Relaxed point defects in FeCo7 (Fm-3m)

Each is one defect in a periodic cell, named by the atoms that it adds and removes. Nearby atoms may have rearranged, and its site needn't be the most stable one. Unless it was free, the lattice is the bulk crystal's, which may come from another functional.

One interstitial H atom (Co56Fe8H, net moment 122.6 μB), relaxed in r2SCAN with the lattice free:
65
Lattice="-7.0566 0 7.0527 0 7.0527 7.0527 0 7.0527 -7.0527" pbc="T T T"
Co -1.753 7.049 -5.297
Co -1.753 5.281 -3.529
Fe -3.476 7.049 -3.529
Co -1.753 8.817 -3.529
Co -1.76 3.523 -1.765
Co -3.52 5.281 -1.761
Co -1.753 7.049 -1.761
Co -3.52 8.817 -1.761
Co -1.76 10.575 -1.765
Co -5.288 7.049 -1.729
Co -1.76 1.76 -0.002
Fe -3.523 3.523 -0.002
Co -1.76 5.286 -0.003
Fe -7.055 7.049 0.001
Co -3.522 7.049 -0.001
Co -5.288 8.815 0
Co -1.76 8.813 -0.003
Fe -3.523 10.575 -0.002
Co -1.76 12.338 -0.002
Co -3.52 1.764 1.756
Co -1.76 3.522 1.76
Co -3.523 5.284 1.759
Co -5.287 7.049 1.761
Co -1.765 7.049 1.757
Co -7.053 8.813 1.76
Co -3.523 8.814 1.759
Co -5.288 10.573 1.758
Co -1.76 10.576 1.76
Co -3.52 12.334 1.756
Co -5.288 1.796 3.524
Fe -7.055 3.526 3.524
Co -3.522 3.524 3.524
Co -5.287 5.286 3.524
Co -1.765 5.282 3.524
Co -7.051 7.049 3.524
Fe -3.524 7.049 3.524
Co -0.044 7.049 3.524
Co -5.287 8.812 3.524
Co -1.765 8.816 3.524
Fe -7.055 10.572 3.524
Co -3.522 10.574 3.524
Co -5.288 12.302 3.524
Co -7.055 1.762 5.289
Co -5.288 3.525 5.29
Co -7.053 5.285 5.288
Co -3.523 5.284 5.288
Co -5.287 7.049 5.287
Co -1.765 7.049 5.291
Co -7.053 8.813 5.288
Co -3.523 8.814 5.288
Co -5.288 10.573 5.29
Co -7.055 12.336 5.289
Co -5.288 5.283 7.048
Fe -7.055 7.049 7.047
Co -3.522 7.049 7.049
Co -5.288 8.815 7.048
Co -7.053 3.523 7.05
Co -7.053 10.575 7.05
Co -5.288 12.336 7.052
Co -7.055 5.284 8.811
Co -5.288 7.049 8.777
Co -7.055 8.815 8.811
Co -5.288 10.577 8.811
Co -7.053 12.338 8.812
H -5.317 7.049 10.577

One interstitial N atom (Co56Fe8N, net moment 121.6 μB), relaxed in r2SCAN with the lattice free:
65
Lattice="7.0675 0 -7.0675 -7.0675 -7.0675 0 0 7.0675 -7.0675" pbc="T T T"
Fe 3.55 3.547 -14.111
Fe 7.04 7.037 -14.111
Co 1.762 1.758 -14.035
Co 1.76 -0.015 -12.357
Co -0.012 1.757 -12.357
Co 3.535 1.76 -12.357
Co 1.763 3.532 -12.357
Co 3.529 5.292 -12.366
Co 5.295 7.058 -12.366
Co 1.76 -1.766 -10.606
Co -0.009 -0.012 -10.603
Co -1.763 1.757 -10.606
Co 1.762 1.758 -10.604
Co 5.286 1.76 -10.606
Fe -0.005 3.525 -10.599
Co 3.532 3.529 -10.603
Fe 7.04 3.547 -10.621
Co 1.763 5.283 -10.606
Co 5.295 5.292 -10.6
Fe 3.55 7.037 -10.621
Co 1.762 -3.444 -8.832
Co -0.012 -1.766 -8.833
Co 3.535 -1.766 -8.831
Co -1.763 -0.015 -8.833
Co 1.762 -0.013 -8.832
Co 5.286 -0.015 -8.831
Co -3.441 1.758 -8.832
Co -0.01 1.758 -8.832
Co 3.533 1.758 -8.832
Co 6.964 1.758 -8.832
Co -1.763 3.532 -8.831
Co 1.762 3.53 -8.832
Co 5.286 3.532 -8.833
Co -0.012 5.283 -8.831
Co 3.535 5.283 -8.833
Co 1.762 6.961 -8.832
Co -0.018 -3.529 -7.052
Co -1.772 -1.775 -7.063
Co 1.763 -1.766 -7.058
Co -3.526 -0.021 -7.052
Fe -0.005 -0.008 -7.065
Co 3.532 -0.012 -7.061
Co -1.763 1.76 -7.058
Co 1.762 1.758 -7.06
Co 5.286 1.757 -7.058
Co -0.009 3.529 -7.061
Fe 3.528 3.525 -7.065
Co -1.772 5.292 -7.064
Co 1.76 5.283 -7.058
Co -1.772 -3.54 -5.298
Co -3.537 -1.775 -5.298
Co -0.007 -1.775 -5.298
Co -1.772 -0.01 -5.298
Co 1.763 -0.015 -5.307
Co -0.012 1.76 -5.307
Co 3.535 1.757 -5.307
Co -1.772 3.526 -5.298
Co 1.76 3.532 -5.307
Co -0.006 5.292 -5.298
Co 1.762 1.758 -3.629
Co -3.526 -3.529 -3.544
Co -1.772 -1.775 -3.533
Fe -3.539 -0.008 -3.531
Co -0.018 -0.021 -3.544
N -5.306 -5.309 -1.765

One interstitial He atom (Co56Fe8He, net moment 122.4 μB), relaxed in r2SCAN with the lattice free:
65
Lattice="0.0041 -7.0696 -7.0696 -7.0696 -7.0696 0.0041 -7.0696 0.0041 -7.0696" pbc="T T T"
Fe -14.131 -14.114 -14.114
Co -8.856 -8.831 -14.111
Co -12.369 -10.609 -12.371
Co -10.575 -8.831 -12.393
Co -8.834 -7.067 -12.371
Co -12.369 -12.371 -10.609
Co -10.6 -10.607 -10.607
Co -8.837 -8.836 -10.602
Co -7.068 -7.063 -10.605
Fe -10.581 -7.044 -10.598
He -13.212 -9.675 -9.675
Co -8.856 -14.111 -8.831
Co -10.575 -12.393 -8.831
Co -8.837 -10.602 -8.836
Co -10.607 -8.833 -8.833
Co -7.066 -8.834 -8.834
Co -12.37 -7.07 -8.833
Co -8.832 -7.068 -8.83
Co -5.3 -7.063 -8.837
Co -7.076 -5.302 -8.836
Co -8.838 -3.539 -8.836
Co -5.158 -3.7 -8.694
Co -8.834 -12.371 -7.067
Co -7.068 -10.605 -7.063
Co -12.37 -8.833 -7.07
Co -8.832 -8.83 -7.068
Co -5.3 -8.837 -7.063
Co -10.606 -7.069 -7.069
Fe -7.066 -7.064 -7.064
Co -3.531 -7.067 -7.067
Co -8.838 -5.301 -7.064
Fe -10.601 -3.529 -7.064
Co -7.075 -3.538 -7.067
Fe -10.581 -10.598 -7.044
Co -5.298 -5.323 -7.042
Co -7.076 -8.836 -5.302
Co -8.838 -7.064 -5.301
Co -5.298 -7.042 -5.323
Co -10.601 -5.301 -5.301
Co -7.075 -5.299 -5.299
Co -3.534 -5.301 -5.301
Co 0 -5.328 -5.328
Co -8.836 -3.538 -5.299
Co -5.303 -3.532 -5.305
Co -1.791 -3.537 -5.328
Co -7.069 -1.767 -5.305
Co -3.535 -1.76 -5.299
Co -5.297 0.002 -5.299
Co -5.158 -8.694 -3.7
Fe -0.134 -3.671 -3.671
Co -8.838 -8.836 -3.539
Fe -10.601 -7.064 -3.529
Co -7.075 -7.067 -3.538
Co -8.836 -5.299 -3.538
Co -5.303 -5.305 -3.532
Co -1.791 -5.328 -3.537
Fe -7.072 -3.535 -3.535
Co -3.53 -3.535 -3.535
Co -5.301 -1.764 -3.533
Co -7.069 -5.305 -1.767
Co -3.535 -5.299 -1.76
Co -5.301 -3.533 -1.764
Co -3.531 -1.768 -1.768
Co -0.167 -1.625 -1.625
Co -5.297 -5.299 0.002

One interstitial C atom (CCo56Fe8, net moment 119.9 μB), relaxed in r2SCAN with the lattice free:
65
Lattice="7.0604 0 -7.0604 -7.0604 -7.0604 0 0 7.0604 -7.0604" pbc="T T T"
Co 5.309 5.306 -14.048
Co 0.017 0.014 -10.61
Co 1.779 1.776 -10.609
Fe 0.031 3.524 -10.624
Co 3.541 3.538 -10.61
Co 5.309 5.306 -10.615
Co 0.021 -1.754 -8.842
Co 3.454 -1.754 -8.842
Co -1.751 0.018 -8.842
Co 1.77 0.017 -8.843
Co 5.309 0.101 -8.842
Co 0.02 1.767 -8.843
Co 3.537 1.785 -8.843
Co -1.751 3.451 -8.842
Co 1.788 3.534 -8.843
Co 5.309 3.534 -8.842
Co 0.104 5.306 -8.842
Co 3.537 5.306 -8.842
Co -1.75 -5.276 -7.071
Fe -3.516 -3.519 -7.078
Co 0.017 -3.522 -7.074
Co -5.273 -1.753 -7.071
Co -1.751 -1.754 -7.07
Co 1.77 -1.755 -7.071
Fe -7.03 0.028 -7.06
Co -3.519 0.014 -7.074
Fe 0.013 0.01 -7.078
Co 3.535 0.02 -7.068
Co -1.752 1.767 -7.071
Co 1.779 1.776 -7.075
Fe -3.533 3.524 -7.06
Co 0.023 3.532 -7.068
Co -1.75 -7.043 -5.304
Co -3.519 -5.284 -5.312
Co 0.016 -5.284 -5.312
Co -5.281 -3.522 -5.312
Co -1.75 -3.526 -5.321
Co 1.779 -3.521 -5.312
Co -7.04 -1.753 -5.304
Co -3.523 -1.753 -5.321
Co 0.02 -1.755 -5.321
Co 3.537 -1.755 -5.304
Co -5.281 0.013 -5.312
Co -1.752 0.017 -5.321
Co 1.779 0.013 -5.312
Co -3.518 1.776 -5.312
Co 0.016 1.776 -5.312
Co -1.752 3.534 -5.304
Co -1.75 -5.293 -3.554
Co -3.526 -3.529 -3.556
Co -5.29 -1.753 -3.554
Co -1.751 -1.754 -3.637
Co 1.788 -1.755 -3.554
Fe -3.533 0.028 -3.564
Co 0.023 0.02 -3.556
Co -1.752 1.785 -3.554
Fe -3.516 -7.05 -3.547
Co -5.281 -5.284 -3.55
Fe -7.047 -3.519 -3.547
Co -5.273 -7.043 -1.781
Co -7.04 -5.276 -1.781
Co -3.523 -5.293 -1.781
Co -5.29 -3.526 -1.781
C -1.751 -1.754 -1.782
Co -5.281 -5.284 -0.015

One interstitial B atom (BCo56Fe8, net moment 120.5 μB), relaxed in r2SCAN with the lattice free:
65
Lattice="7.0657 0 -7.0657 -7.0657 -7.0657 0 0 7.0657 -7.0657" pbc="T T T"
Co 5.313 5.31 -14.017
Co 0.017 0.014 -10.619
Co 1.78 1.777 -10.619
Co 3.544 3.54 -10.619
Co 5.313 5.31 -10.624
Co 0.022 -1.756 -8.849
Co 3.415 -1.756 -8.849
Co -1.753 0.019 -8.849
Co 1.768 0.023 -8.85
Co 5.313 0.142 -8.849
Co 0.026 1.765 -8.85
Co 3.534 1.79 -8.85
Co -1.753 3.412 -8.849
Co 1.793 3.531 -8.85
Co 5.313 3.535 -8.849
Co 0.145 5.31 -8.849
Co 3.538 5.31 -8.849
Co -1.752 -5.276 -7.07
Fe -3.519 -3.522 -7.082
Co 0.017 -3.525 -7.079
Co -5.273 -1.755 -7.07
Co -1.753 -1.756 -7.074
Co 1.768 -1.757 -7.07
Co -3.522 0.014 -7.079
Fe 0.014 0.011 -7.082
Co 3.545 0.012 -7.081
Co -1.754 1.765 -7.07
Co 1.78 1.777 -7.077
Co 0.015 3.542 -7.081
Co -1.752 -7.042 -5.304
Co -3.524 -5.288 -5.316
Co 0.017 -5.288 -5.316
Co -5.285 -3.527 -5.316
Co -1.752 -3.535 -5.328
Co 1.78 -3.525 -5.316
Co -7.039 -1.755 -5.304
Co -3.532 -1.755 -5.328
Co 0.026 -1.757 -5.328
Co 3.534 -1.757 -5.304
Co -5.285 0.014 -5.316
Co -1.754 0.023 -5.328
Co 1.78 0.016 -5.316
Co -3.522 1.777 -5.316
Co 0.019 1.777 -5.316
Co -1.754 3.531 -5.304
Co -1.753 -1.756 -3.681
Fe -3.519 -7.055 -3.55
Co -5.285 -5.288 -3.555
Co -1.752 -5.301 -3.562
Fe -7.052 -3.522 -3.55
Co -3.52 -3.523 -3.551
Fe 0.022 -3.53 -3.558
Co -5.298 -1.755 -3.562
Co 1.793 -1.757 -3.562
Fe -3.527 0.019 -3.558
Co 0.015 0.012 -3.551
Co -1.754 1.79 -3.562
Co -5.273 -7.042 -1.782
Co -7.039 -5.276 -1.782
Co -3.532 -5.301 -1.782
Co -5.298 -3.535 -1.782
B -1.753 -1.756 -1.783
Fe -7.043 -7.047 -0.008
Co -5.285 -5.288 -0.014
Fe -3.527 -3.53 -0.008

One interstitial O atom (Co56Fe8O, net moment 123.6 μB), relaxed in r2SCAN with the lattice free:
65
Lattice="7.0786 0 -7.0814 -7.0786 -7.0814 0 -7.0786 0 -7.0814" pbc="T T T"
Co -7.074 -5.317 -12.393
Co -3.55 -5.303 -12.407
Co -5.3 -3.549 -12.395
Co -3.537 -1.78 -12.395
Co -1.767 -0.007 -12.395
Co -8.846 -5.315 -10.622
Co -5.322 -5.303 -10.622
Co -1.761 -5.161 -10.622
Fe -7.059 -3.567 -10.622
Co -3.546 -3.536 -10.622
Co -5.288 -1.792 -10.622
Co -1.767 -1.78 -10.622
Fe -3.544 -0.007 -10.622
Co 0.006 -0.007 -10.622
Fe 3.405 -0.007 -10.622
Co -10.615 -5.315 -8.849
Co -7.074 -5.317 -8.85
Co -3.55 -5.303 -8.836
Co -8.841 -3.557 -8.839
Co -5.3 -3.549 -8.848
Co -1.763 -3.538 -8.839
Co -7.052 -1.792 -8.837
Co -3.537 -1.78 -8.849
Co 0.005 -1.779 -8.85
Co 3.529 -1.792 -8.836
Co -5.288 -0.007 -8.836
Co -1.767 -0.007 -8.849
Co 1.756 -0.007 -8.836
Co 5.317 -0.007 -8.695
Co -12.379 -5.315 -7.079
Co -8.841 -5.306 -7.09
Co -5.3 -5.315 -7.082
Co -1.763 -5.306 -7.071
Fe -10.611 -3.548 -7.081
Co -7.068 -3.548 -7.081
Fe -3.532 -3.548 -7.081
Co 0.01 -3.548 -7.081
Co -8.841 -1.789 -7.071
Co -5.3 -1.78 -7.079
Co -1.763 -1.789 -7.09
Co 1.778 -1.78 -7.082
Fe -7.059 -0.007 -7.061
Co -3.546 -0.007 -7.093
Fe 0.02 -0.007 -7.101
Co 3.533 -0.007 -7.069
Co -1.761 -0.007 -5.467
Co -7.052 -5.303 -5.325
Co -3.537 -5.315 -5.313
Co -1.763 -3.557 -5.322
Co -8.841 -3.538 -5.322
Co -5.3 -3.546 -5.313
Co -7.074 -1.779 -5.312
Co -3.55 -1.792 -5.325
Co 0.027 -1.792 -5.325
Co -5.322 -0.007 -5.325
Co 1.791 -0.007 -5.325
Co -5.288 -5.303 -3.54
Co -3.546 -3.56 -3.54
Fe -7.059 -3.528 -3.54
Co -1.761 -1.934 -3.54
Co -5.322 -1.792 -3.54
O -1.722 -0.007 -3.54
Co 0.186 -0.007 -3.54
Co -7.052 -5.303 -1.755
Co -5.3 -3.546 -1.767
